Relaxed surfaces of Ga3Pt3Zn2LiK (P4/nmm)

Miller indices refer to the conventional cell with roughly a = 4.3 Å, c = 19.4 Å. A slab's termination, or an adsorbate's site, needn't be the most stable one. Unless it was free, the lattice is the bulk crystal's, which may come from another functional.

A (001) slab (6 Ga, 2 K, 2 Li, 6 Pt and 4 Zn atoms), relaxed in r2SCAN+rVV10:
20
Lattice="4.3456 0 0 0 4.3456 0 0 0 32.4041" pbc="T T F"
K 3.259 3.259 7.705
Pt 1.086 1.086 9.301
Ga 3.259 1.086 10.464
Ga 1.086 3.259 10.464
Pt 3.259 3.259 11.88
Li 1.086 1.086 12.062
Zn 3.259 1.086 13.454
Zn 1.086 3.259 13.454
Pt 1.086 1.086 14.862
Ga 3.259 1.086 16.202
Ga 1.086 3.259 16.202
Pt 3.259 3.259 17.542
Zn 3.259 1.086 18.95
Zn 1.086 3.259 18.95
Li 3.259 3.259 20.342
Pt 1.086 1.086 20.524
Ga 3.259 1.086 21.941
Ga 1.086 3.259 21.941
Pt 3.259 3.259 23.103
K 1.086 1.086 24.699

A (101) slab (18 Ga, 6 K, 6 Li, 18 Pt and 12 Zn atoms), relaxed in r2SCAN+rVV10 with the first 22 atoms held:
60
Lattice="4.3456 0 0 0 19.3961 0 0 0 28.0349" pbc="T T F"
K 3.259 7.478 11.785
Ga 3.259 18.179 12.015
Pt 1.086 0.093 12.316
Zn 3.259 1.465 12.632
Pt 3.259 10.97 12.587
Ga 1.086 12.105 12.848
Li 1.086 2.814 12.942
Li 3.259 13.661 13.206
Ga 3.259 4.37 13.3
Zn 1.086 15.01 13.516
Pt 1.086 5.506 13.561
Pt 3.259 16.382 13.831
Ga 1.086 17.692 14.133
K 1.086 8.997 14.363
Zn 1.086 0.978 14.749
Ga 3.259 11.618 14.966
Pt 3.259 2.506 15.1
Pt 1.086 12.996 15.283
Ga 1.086 3.884 15.417
Zn 3.259 14.523 15.634
K 3.259 6.504 16.02
Ga 3.259 17.205 16.25
Li 1.086 3.935 7.825
Li 3.259 15.245 8.025
Ga 3.259 19.344 8.012
Pt 1.086 1.153 8.185
Pt 3.259 12.558 8.287
Zn 3.259 2.498 8.605
Ga 1.086 13.583 8.636
Ga 3.259 5.208 8.998
Pt 1.086 6.282 9.228
K 1.086 10.061 9.328
Pt 3.259 17.423 9.61
Zn 1.086 16.025 9.656
Ga 1.086 18.69 9.902
Zn 1.086 2.04 10.525
Ga 3.259 12.622 10.686
Pt 3.259 3.464 10.987
Ga 1.086 4.83 11.139
Pt 1.086 13.97 11.207
Zn 3.259 15.473 11.323
Pt 1.086 18.495 16.538
Zn 3.259 0.448 16.67
Pt 3.259 9.99 16.922
Ga 1.086 11.086 17.008
Li 1.086 1.831 17.11
Li 3.259 12.69 17.337
Ga 3.259 3.431 17.496
Zn 1.086 14.137 17.651
Pt 1.086 4.448 17.933
Pt 3.259 15.449 18.043
Ga 1.086 16.701 18.375
K 1.086 8.199 18.905
Pt 3.259 1.449 19.037
Zn 1.086 19.346 18.955
Ga 3.259 10.86 19.345
Pt 1.086 12.142 19.269
Ga 1.086 2.513 19.674
Zn 3.259 13.544 19.704
K 3.259 4.744 20.668

A (102) slab (18 Ga, 6 K, 6 Li, 18 Pt and 12 Zn atoms), relaxed in r2SCAN+rVV10 with the first 24 atoms held:
60
Lattice="4.3456 0 0 0 20.8053 0 0 0 27.2457" pbc="T T F"
Zn 3.259 12.405 11.486
Pt 1.086 2.183 11.569
Pt 3.259 7.73 11.728
Zn 1.086 18.314 11.811
Ga 1.086 8.789 12.215
Pt 3.259 19.737 12.466
Ga 3.259 14.905 12.636
Li 3.259 10.24 12.882
Ga 1.086 0.217 13.057
K 1.086 5.438 13.066
Pt 1.086 16.127 13.197
Zn 1.086 11.497 13.46
Zn 3.259 17.406 13.785
Pt 3.259 12.776 14.048
K 3.259 2.66 14.18
Ga 3.259 7.881 14.189
Li 1.086 18.663 14.364
Ga 1.086 13.998 14.61
Pt 1.086 9.166 14.78
Ga 3.259 20.114 15.031
Zn 3.259 10.59 15.434
Pt 1.086 0.367 15.517
Pt 3.259 5.915 15.677
Zn 1.086 16.498 15.76
Pt 3.259 10.198 7.844
Li 3.259 12.889 8.067
Zn 1.086 20.163 8.069
Ga 1.086 11.15 8.363
K 1.086 7.735 8.622
Pt 3.259 0.666 8.745
Ga 3.259 16.745 8.877
Ga 1.086 1.936 8.984
Pt 1.086 17.939 9.292
Zn 1.086 13.273 9.868
Zn 3.259 19.183 9.881
K 3.259 4.39 9.986
Pt 3.259 14.597 10.13
Ga 3.259 9.786 10.221
Li 1.086 20.475 10.532
Ga 1.086 15.802 10.674
Pt 1.086 10.955 10.984
Ga 3.259 1.157 11.183
Ga 1.086 6.941 16.062
Pt 3.259 17.948 16.262
Ga 3.259 13.101 16.572
Li 3.259 8.428 16.713
Ga 1.086 19.117 17.025
Pt 1.086 14.306 17.115
K 1.086 3.708 17.26
Zn 1.086 9.72 17.365
Zn 3.259 15.63 17.378
Pt 3.259 10.964 17.954
Ga 3.259 6.162 18.262
Ga 1.086 12.158 18.369
Pt 1.086 7.432 18.501
K 3.259 0.362 18.624
Ga 3.259 17.753 18.883
Zn 3.259 8.741 19.177
Li 1.086 16.014 19.178
Pt 1.086 18.705 19.401

A (101) slab (18 Ga, 6 K, 6 Li, 18 Pt and 12 Zn atoms), relaxed in r2SCAN+rVV10 with the first 24 atoms held:
60
Lattice="4.3456 0 0 0 19.3961 0 0 0 29.2389" pbc="T T F"
Ga 1.086 11.131 12.276
Li 1.086 1.84 12.37
Li 3.259 12.688 12.634
Ga 3.259 3.397 12.728
Zn 1.086 14.036 12.944
Pt 1.086 4.532 12.989
Pt 3.259 15.408 13.259
Ga 1.086 16.719 13.561
K 1.086 8.024 13.791
Zn 1.086 0.005 14.177
Ga 3.259 10.644 14.394
Pt 3.259 1.532 14.528
Pt 1.086 12.022 14.711
Ga 1.086 2.91 14.845
Zn 3.259 13.55 15.062
K 3.259 5.53 15.448
Ga 3.259 16.232 15.678
Pt 1.086 17.542 15.98
Pt 3.259 9.022 16.25
Zn 3.259 18.914 16.295
Ga 1.086 10.157 16.511
Li 1.086 0.867 16.605
Li 3.259 11.714 16.869
Ga 3.259 2.423 16.963
Li 3.259 14.493 7.497
Pt 3.259 11.789 7.685
Ga 1.086 12.815 8.034
K 1.086 9.498 8.95
Zn 1.086 15.213 9.136
Pt 3.259 16.591 9.17
Ga 1.086 17.859 9.236
Zn 1.086 1.01 9.918
Ga 3.259 11.823 10.097
Pt 3.259 2.401 10.489
Ga 1.086 3.685 10.48
Pt 1.086 13.076 10.63
Zn 3.259 14.573 10.773
K 3.259 6.339 10.952
Ga 3.259 17.228 11.558
Pt 1.086 18.532 11.738
Pt 3.259 10.052 11.903
Zn 3.259 0.436 12.166
Zn 1.086 13.118 17.073
Pt 1.086 3.502 17.336
Pt 3.259 14.418 17.5
Ga 1.086 15.722 17.681
K 1.086 7.215 18.287
Zn 1.086 18.377 18.466
Pt 3.259 0.478 18.609
Ga 3.259 9.87 18.759
Pt 1.086 11.153 18.75
Ga 1.086 1.731 19.142
Zn 3.259 12.544 19.32
Ga 3.259 15.092 20.003
Pt 1.086 16.359 20.068
Zn 3.259 17.738 20.103
K 3.259 4.056 20.289
Ga 3.259 0.74 21.205
Pt 1.086 1.765 21.553
Li 1.086 18.458 21.742

A (100) slab (30 Ga, 10 K, 10 Li, 30 Pt and 20 Zn atoms), relaxed in r2SCAN+rVV10 with the first 36 atoms held:
100
Lattice="4.3456 0 0 0 38.0549 0 0 0 26.1179" pbc="T T F"
Zn 3.259 2.114 11.215
Zn 1.086 21.141 11.215
Li 1.086 3.489 11.373
Pt 3.259 22.698 11.394
Ga 3.259 5.075 11.555
Ga 1.086 24.103 11.555
Pt 1.086 6.233 11.688
K 3.259 26.774 11.862
K 1.086 9.792 12.097
Pt 3.259 30.334 12.271
Ga 3.259 12.463 12.404
Ga 1.086 31.491 12.404
Pt 1.086 13.868 12.566
Li 3.259 33.077 12.587
Zn 3.259 15.425 12.745
Zn 1.086 34.452 12.745
Pt 3.259 35.851 12.905
Ga 3.259 18.159 13.059
Ga 1.086 37.186 13.059
Pt 1.086 19.495 13.213
Zn 1.086 1.866 13.373
Zn 3.259 20.893 13.373
Li 1.086 22.268 13.531
Pt 3.259 3.422 13.552
Ga 1.086 4.827 13.714
Ga 3.259 23.855 13.714
Pt 1.086 25.012 13.847
K 3.259 7.499 14.021
K 1.086 28.571 14.256
Pt 3.259 11.058 14.43
Ga 1.086 12.215 14.563
Ga 3.259 31.243 14.563
Li 3.259 13.802 14.745
Pt 1.086 32.647 14.724
Zn 1.086 15.177 14.903
Zn 3.259 34.204 14.903
K 1.086 10.993 7.264
Li 3.259 34.173 7.386
Pt 3.259 31.511 7.805
Ga 3.259 13.318 8.009
Ga 1.086 32.559 8.044
Zn 3.259 15.942 8.423
Pt 1.086 14.461 8.531
Ga 3.259 18.589 8.632
Pt 3.259 36.525 8.745
Ga 1.086 37.781 8.668
Li 1.086 22.672 8.914
Zn 1.086 35.143 8.872
Zn 1.086 2.424 9.03
Pt 1.086 19.822 9.007
K 1.086 29.095 9.117
Ga 1.086 5.159 9.259
Pt 3.259 3.886 9.394
Ga 3.259 24.336 9.375
K 3.259 7.833 9.456
Zn 3.259 21.062 9.477
Pt 1.086 25.378 9.495
Pt 3.259 11.612 9.967
Ga 3.259 31.755 10.192
Ga 1.086 12.669 10.292
Li 3.259 14.298 10.487
Zn 3.259 34.682 10.538
Pt 1.086 33.191 10.558
Zn 1.086 15.71 10.76
Pt 3.259 17.078 10.75
Pt 1.086 0.744 11.042
Ga 1.086 18.357 10.988
Ga 3.259 37.492 11.025
Pt 3.259 16.546 15.076
Ga 1.086 17.853 15.093
Ga 3.259 36.989 15.13
Pt 1.086 0.212 15.368
Zn 3.259 1.58 15.358
Li 1.086 2.993 15.631
Zn 1.086 20.663 15.58
Pt 3.259 22.155 15.56
Ga 3.259 4.622 15.826
Ga 1.086 23.59 15.926
Pt 1.086 5.679 16.151
Pt 3.259 29.967 16.622
Zn 1.086 34.284 16.641
K 1.086 9.457 16.662
Pt 1.086 13.405 16.724
Ga 1.086 31.009 16.743
Ga 3.259 12.131 16.859
K 3.259 26.251 17.001
Zn 3.259 14.867 17.088
Pt 3.259 35.524 17.111
Zn 3.259 20.203 17.246
Li 3.259 32.673 17.204
Pt 1.086 18.82 17.373
Ga 3.259 17.565 17.45
Ga 1.086 36.757 17.486
Pt 3.259 2.83 17.587
Zn 1.086 1.349 17.695
Ga 1.086 3.973 18.109
Ga 3.259 22.786 18.074
Pt 1.086 23.834 18.313
Li 1.086 21.172 18.731
K 3.259 6.298 18.854

A (100) slab (30 Ga, 10 K, 10 Li, 30 Pt and 20 Zn atoms), relaxed in r2SCAN+rVV10 with the first 40 atoms held:
100
Lattice="4.3456 0 0 0 38.0549 0 0 0 26.353" pbc="T T F"
K 1.086 29.068 11.135
Pt 3.259 11.554 11.31
Ga 1.086 12.711 11.443
Ga 3.259 31.739 11.443
Li 3.259 14.298 11.625
Pt 1.086 33.144 11.604
Zn 1.086 15.673 11.783
Zn 3.259 34.701 11.783
Pt 3.259 17.071 11.944
Ga 1.086 18.407 12.097
Ga 3.259 37.435 12.097
Pt 1.086 0.716 12.251
Zn 3.259 2.114 12.411
Zn 1.086 21.141 12.411
Li 1.086 3.489 12.57
Pt 3.259 22.698 12.59
Ga 3.259 5.075 12.752
Ga 1.086 24.103 12.752
Pt 1.086 6.233 12.885
K 3.259 26.774 13.059
K 1.086 9.792 13.294
Pt 3.259 30.334 13.468
Ga 3.259 12.463 13.601
Ga 1.086 31.491 13.601
Pt 1.086 13.868 13.763
Li 3.259 33.077 13.783
Zn 3.259 15.425 13.942
Zn 1.086 34.452 13.942
Pt 3.259 35.851 14.102
Ga 3.259 18.159 14.256
Ga 1.086 37.186 14.256
Pt 1.086 19.495 14.409
Zn 1.086 1.866 14.57
Zn 3.259 20.893 14.57
Pt 3.259 3.422 14.749
Li 1.086 22.268 14.728
Ga 1.086 4.827 14.911
Ga 3.259 23.855 14.911
Pt 1.086 25.012 15.044
K 3.259 7.499 15.218
Li 1.086 3.973 7.32
Ga 3.259 0.075 7.994
Pt 1.086 1.276 8.027
Zn 3.259 2.671 8.309
Ga 3.259 5.367 8.337
Zn 1.086 21.757 8.268
Ga 1.086 24.46 8.308
K 3.259 27.225 8.287
Pt 1.086 6.468 8.408
K 1.086 10.575 8.511
Pt 3.259 23.193 8.501
Ga 3.259 13.144 9.215
Pt 3.259 30.903 9.169
Ga 1.086 31.959 9.24
Li 3.259 33.655 9.159
Pt 1.086 14.359 9.606
Zn 3.259 15.858 9.653
Pt 3.259 36.392 9.807
Zn 1.086 35.068 10.004
Ga 1.086 37.706 9.952
Ga 3.259 18.739 10.058
Pt 1.086 20.011 10.126
Zn 1.086 2.457 10.248
Zn 3.259 21.377 10.298
Ga 1.086 5.333 10.538
Li 1.086 22.814 10.524
Pt 3.259 3.911 10.553
Pt 1.086 25.537 10.635
K 3.259 7.977 10.671
Ga 3.259 24.44 10.66
Pt 3.259 11.029 15.718
Ga 1.086 12.127 15.693
K 1.086 28.589 15.682
Li 3.259 13.752 15.829
Ga 3.259 31.233 15.815
Pt 1.086 32.655 15.8
Zn 1.086 15.189 16.055
Zn 3.259 34.109 16.105
Pt 3.259 16.555 16.227
Zn 3.259 1.498 16.349
Ga 1.086 17.827 16.296
Ga 3.259 36.915 16.401
Pt 1.086 0.174 16.546
Zn 1.086 20.709 16.701
Pt 3.259 22.207 16.747
Ga 3.259 4.607 17.113
Ga 1.086 23.422 17.138
Li 1.086 2.911 17.194
Pt 1.086 5.663 17.184
K 3.259 25.991 17.842
Pt 1.086 13.373 17.852
Pt 3.259 30.098 17.945
Ga 3.259 12.106 18.045
Ga 1.086 31.2 18.016
Zn 1.086 33.895 18.044
K 1.086 9.342 18.066
Zn 3.259 14.81 18.085
Pt 3.259 35.29 18.327
Ga 1.086 36.492 18.359
Li 3.259 32.593 19.033

A (112) slab (24 Ga, 8 K, 8 Li, 24 Pt and 16 Zn atoms), relaxed in r2SCAN+rVV10 with the first 28 atoms held:
80
Lattice="6.1457 0 0 0 19.8769 0 0 0 26.6261" pbc="T T F"
Pt 0 9.992 11.18
Li 0 1.558 11.67
Pt 3.073 1.732 11.726
Ga 1.536 17.027 11.852
Ga 4.609 17.027 11.852
Pt 3.073 12.444 11.978
Li 0 12.618 12.034
Pt 0 4.185 12.524
Zn 1.536 19.644 12.703
Zn 4.609 19.644 12.703
Pt 0 15.273 12.897
K 3.073 5.634 12.995
Ga 1.536 10.624 13.002
Ga 4.609 10.624 13.002
Ga 1.536 2.602 13.625
Ga 4.609 2.602 13.625
K 0 7.592 13.631
Pt 3.073 17.83 13.729
Zn 1.536 13.459 13.923
Zn 4.609 13.459 13.923
Pt 3.073 9.042 14.103
Li 3.073 0.608 14.592
Pt 0 0.782 14.648
Ga 1.536 16.077 14.774
Ga 4.609 16.077 14.774
Pt 0 11.494 14.9
Li 3.073 11.668 14.956
Pt 3.073 3.235 15.446
K 0 11.439 6.897
Ga 1.252 4.403 7.791
Ga 4.894 4.403 7.791
Pt 3.073 19.54 8.083
Li 3.073 2.32 8.299
Pt 3.073 10.973 8.332
Zn 1.24 15.441 8.425
Zn 4.906 15.441 8.425
Li 3.073 13.464 8.818
Ga 1.434 17.968 8.928
Ga 4.712 17.968 8.928
Pt 0 2.519 9.01
Pt 3.073 4.957 9.27
Pt 0 13.479 9.372
K 0 6.852 9.73
Zn 1.618 0.675 9.866
Zn 4.527 0.675 9.866
Pt 3.073 16.253 9.912
Ga 1.524 11.596 10.051
Ga 4.622 11.596 10.051
K 3.073 8.556 10.431
Ga 1.575 3.584 10.69
Ga 4.571 3.584 10.69
Pt 0 18.788 10.819
Zn 1.669 14.423 11.127
Zn 4.477 14.423 11.127
Zn 1.404 18.68 15.499
Zn 4.742 18.68 15.499
Pt 3.073 14.315 15.807
Ga 1.498 9.643 15.936
Ga 4.648 9.643 15.936
K 0 4.671 16.195
Ga 1.549 1.63 16.575
Ga 4.597 1.63 16.575
Pt 0 16.85 16.714
Zn 1.455 12.551 16.76
Zn 4.691 12.551 16.76
K 3.073 6.375 16.897
Pt 3.073 19.625 17.254
Pt 0 8.269 17.356
Pt 3.073 10.707 17.617
Ga 1.639 15.136 17.698
Ga 4.507 15.136 17.698
Li 0 19.639 17.808
Zn 1.833 17.663 18.201
Zn 4.313 17.663 18.201
Pt 0 2.253 18.294
Li 0 10.907 18.327
Pt 0 13.563 18.543
Ga 1.821 8.823 18.835
Ga 4.324 8.823 18.835
K 3.073 1.788 19.73

A (111) slab (24 Ga, 8 K, 8 Li, 24 Pt and 16 Zn atoms), relaxed in r2SCAN+rVV10 with the first 30 atoms held:
80
Lattice="6.1457 0 0 3.0728 19.1511 0 0 0 27.6921" pbc="T T F"
Pt 3.073 13.655 11.637
Ga 1.536 4.673 11.733
Ga 4.609 4.673 11.733
Li 6.146 13.836 11.666
Pt 6.146 16.591 12.114
Pt 6.146 0.095 12.545
Ga 4.609 12.013 12.926
Ga 7.682 12.013 12.926
Li 6.146 2.85 12.993
Pt 3.073 3.031 13.023
Pt 6.146 5.576 13.436
Zn 4.609 14.956 13.404
Zn 7.682 14.956 13.404
K 3.073 7.08 13.681
Ga 4.609 17.672 13.846
Ga 7.682 17.672 13.846
K 6.146 9.113 14.011
Zn 1.536 1.237 14.288
Zn 4.609 1.237 14.288
Pt 3.073 10.617 14.256
Pt 6.146 13.162 14.67
Li 3.073 13.343 14.699
Ga 1.536 4.18 14.766
Ga 4.609 4.18 14.766
Pt 3.073 16.098 15.147
Pt 6.146 18.753 15.578
Li 3.073 2.357 16.026
Ga 4.609 11.52 15.959
Ga 7.682 11.52 15.959
Pt 6.146 2.538 16.056
K 6.164 12.032 6.75
Ga 4.586 18.736 7.928
Pt 3.094 12.172 8.026
Li 3.108 14.765 8.134
Zn 1.418 2.222 8.365
Ga 1.435 4.858 8.687
Zn 5.48 0.868 8.899
Ga 5.106 5.387 8.89
Pt 6.16 14.524 8.975
Pt 3.062 17.334 9.219
Pt 3.076 0.635 9.51
Li 3.486 3.237 9.53
Ga 7.683 12.746 9.757
Ga 4.634 12.752 9.766
Pt 6.065 3.275 10.151
Pt 3.104 5.845 10.17
K 3.163 9.799 10.36
K 6.365 7.815 10.512
Zn 4.413 15.564 10.47
Zn 7.882 15.552 10.509
Ga 4.677 18.211 10.893
Ga 7.586 18.198 10.857
Pt 6.158 11.283 11.115
Zn 1.639 1.723 11.333
Zn 4.471 1.668 11.425
Zn 4.747 14.524 16.267
Zn 7.58 14.47 16.359
Pt 3.061 4.91 16.577
Ga 4.705 17.146 16.835
Ga 7.615 17.133 16.799
Zn 1.337 0.641 17.184
Zn 4.805 0.629 17.222
K 2.853 8.378 17.18
K 6.056 6.394 17.333
Pt 6.114 10.347 17.522
Pt 3.153 12.918 17.541
Ga 1.535 3.446 17.935
Ga 4.584 3.441 17.926
Li 5.732 12.956 18.162
Pt 6.142 15.558 18.182
Pt 3.084 18.01 18.473
Pt 3.058 1.669 18.717
Ga 4.113 10.806 18.802
Zn 3.738 15.325 18.793
Ga 7.783 11.335 19.005
Zn 7.8 13.971 19.327
Li 6.11 1.428 19.558
Pt 6.124 4.021 19.666
Ga 7.706 16.608 19.764
K 3.055 4.161 20.942

A (111) slab (24 Ga, 8 K, 8 Li, 24 Pt and 16 Zn atoms), relaxed in r2SCAN+rVV10 with the first 30 atoms held:
80
Lattice="6.1457 0 0 3.0728 19.1511 0 0 0 27.2606" pbc="T T F"
Pt 3.073 6.069 11.704
Zn 4.609 15.449 11.672
Zn 7.682 15.449 11.672
K 6.146 7.573 11.949
Ga 4.609 18.165 12.114
Ga 7.682 18.165 12.114
K 3.073 9.606 12.279
Pt 6.146 11.11 12.523
Zn 1.536 1.73 12.555
Zn 4.609 1.73 12.555
Pt 3.073 13.655 12.937
Ga 1.536 4.673 13.034
Ga 4.609 4.673 13.034
Li 6.146 13.836 12.967
Pt 6.146 16.591 13.415
Pt 6.146 0.095 13.846
Ga 4.609 12.013 14.227
Ga 7.682 12.013 14.227
Li 6.146 2.85 14.294
Pt 3.073 3.031 14.323
Pt 6.146 5.576 14.737
Zn 4.609 14.956 14.705
Zn 7.682 14.956 14.705
K 3.073 7.08 14.982
Ga 4.609 17.672 15.147
Ga 7.682 17.672 15.147
K 6.146 9.113 15.312
Zn 1.536 1.237 15.588
Zn 4.609 1.237 15.588
Pt 3.073 10.617 15.557
K 3.073 6.872 7.364
Li 6.146 3.85 7.88
Pt 6.146 0.95 8.027
Ga 4.859 12.864 8.125
Ga 7.432 12.864 8.125
Pt 3.073 3.766 8.615
Pt 6.146 6.432 8.646
Zn 4.883 16.086 8.864
Zn 7.409 16.086 8.864
K 6.146 9.816 9.02
Ga 4.707 18.639 9.093
Ga 7.585 18.639 9.093
Pt 3.073 11.764 9.322
Zn 1.406 2.178 9.671
Zn 4.74 2.178 9.671
Li 3.073 14.341 9.817
Pt 6.146 14.166 9.943
Ga 1.544 5.158 9.96
Ga 4.602 5.158 9.96
Pt 3.073 17.075 10.331
Pt 3.073 0.589 10.848
Ga 4.587 12.477 11.165
Ga 7.705 12.477 11.165
Li 3.073 3.347 11.285
Pt 6.146 3.565 11.354
Pt 6.146 13.121 15.906
Li 3.073 13.339 15.976
Ga 1.559 4.208 16.096
Ga 4.587 4.208 16.096
Pt 3.073 16.096 16.413
Pt 6.146 18.762 16.93
Pt 6.146 2.52 17.318
Ga 4.602 11.528 17.301
Ga 7.69 11.528 17.301
Li 3.073 2.344 17.443
Zn 4.74 14.508 17.59
Zn 7.551 14.508 17.59
Pt 3.073 4.922 17.939
K 6.146 6.87 18.241
Ga 4.512 17.198 18.168
Ga 7.779 17.198 18.168
Zn 1.263 0.6 18.397
Zn 4.883 0.6 18.397
Pt 6.146 10.254 18.614
Pt 3.073 12.92 18.646
Ga 1.287 3.822 19.135
Ga 4.859 3.822 19.135
Pt 6.146 15.736 19.234
Li 6.146 12.836 19.38
K 3.073 9.814 19.897
